Relaxed crystal structures

DyNiGe3 (Cmmm), relaxed in r2SCAN:
{"group": "Cmmm", "cell": {"a": 4.07, "b": 21.456, "c": 4.069}, "sites": [["Dy", "4i", 0, 0.1688, 0], ["Ni", "4j", 0, 0.3896, 0.5], ["Ge", "4i", 0, 0.4427, 0], ["Ge", "4j", 0, 0.0576, 0.5], ["Ge", "4j", 0, 0.2833, 0.5]]}

BaZnGe3 (Pnma), relaxed in r2SCAN:
{"group": "Pnma", "cell": {"a": 9.949, "b": 4.412, "c": 10.763}, "sites": [["Ba", "4c", 0.2575, 0.25, 0.3293], ["Zn", "4c", 0.1064, 0.25, 0.0489], ["Ge", "4c", 0.039, 0.25, 0.6302], ["Ge", "4c", 0.4614, 0.25, 0.6487], ["Ge", "4c", 0.3649, 0.25, 0.0432]]}

LiZnGe3 (Pmc21), relaxed in r2SCAN:
{"group": "Pmc2_1", "cell": {"a": 3.864, "b": 7.313, "c": 6.764}, "sites": [["Li", "2a", 0, 0.0205, 0.2], ["Zn", "2b", 0.5, 0.8305, 0.0214], ["Ge", "2a", 0, 0.3457, 0.0163], ["Ge", "2a", 0, 0.3431, 0.3872], ["Ge", "2b", 0.5, 0.8347, 0.3962]]}

LiGaGe3 (Pmc21), relaxed in r2SCAN:
{"group": "Pmc2_1", "cell": {"a": 4.095, "b": 7.111, "c": 6.715}, "sites": [["Li", "2a", 0, -0.0016, 0.2], ["Ga", "2b", 0.5, 0.8218, 0.02], ["Ge", "2a", 0, 0.3431, 0.0258], ["Ge", "2a", 0, 0.3338, 0.4003], ["Ge", "2b", 0.5, 0.8308, 0.4038]]}

ScGe3Te (P-3m1), relaxed in r2SCAN:
{"group": "P-3m1", "cell": {"a": 4.004, "c": 18.553}, "sites": [["Sc", "2d", "1/3", "2/3", 0.3133], ["Te", "2d", "1/3", "2/3", 0.6013], ["Ge", "2d", "1/3", "2/3", 0.0216], ["Ge", "2d", "1/3", "2/3", 0.1538], ["Ge", "2c", 0, 0, 0.2082]]}

DyTiGe3 (P63/mmc), relaxed in r2SCAN:
{"group": "P6_3/mmc", "cell": {"a": 6.178, "c": 5.8}, "sites": [["Dy", "2d", "1/3", "2/3", 0.75], ["Ti", "2a", 0, 0, 0], ["Ge", "6h", 0.198, 0.396, 0.25]]}

LiCaGe3 (P-3m1), relaxed in r2SCAN:
{"group": "P-3m1", "cell": {"a": 4.024, "c": 15.142}, "sites": [["Ca", "2d", "1/3", "2/3", 0.828], ["Li", "2d", "1/3", "2/3", 0.5544], ["Ge", "2d", "1/3", "2/3", 0.0362], ["Ge", "2c", 0, 0, 0.2994], ["Ge", "2d", "1/3", "2/3", 0.3695]]}

LiCaGe3 (P-3m1), relaxed in PBEsol:
{"group": "P-3m1", "cell": {"a": 4.013, "c": 14.928}, "sites": [["Ca", "2d", "1/3", "2/3", 0.8274], ["Li", "2d", "1/3", "2/3", 0.5547], ["Ge", "2d", "1/3", "2/3", 0.0371], ["Ge", "2c", 0, 0, 0.2981], ["Ge", "2d", "1/3", "2/3", 0.369]]}

DyCuGe3 (Cmmm), relaxed in r2SCAN:
{"group": "Cmmm", "cell": {"a": 4.232, "b": 21.204, "c": 4.143}, "sites": [["Dy", "4i", 0, 0.1674, 0], ["Cu", "4j", 0, 0.3875, 0.5], ["Ge", "4i", 0, 0.4427, 0], ["Ge", "4j", 0, 0.0581, 0.5], ["Ge", "4j", 0, 0.2789, 0.5]]}
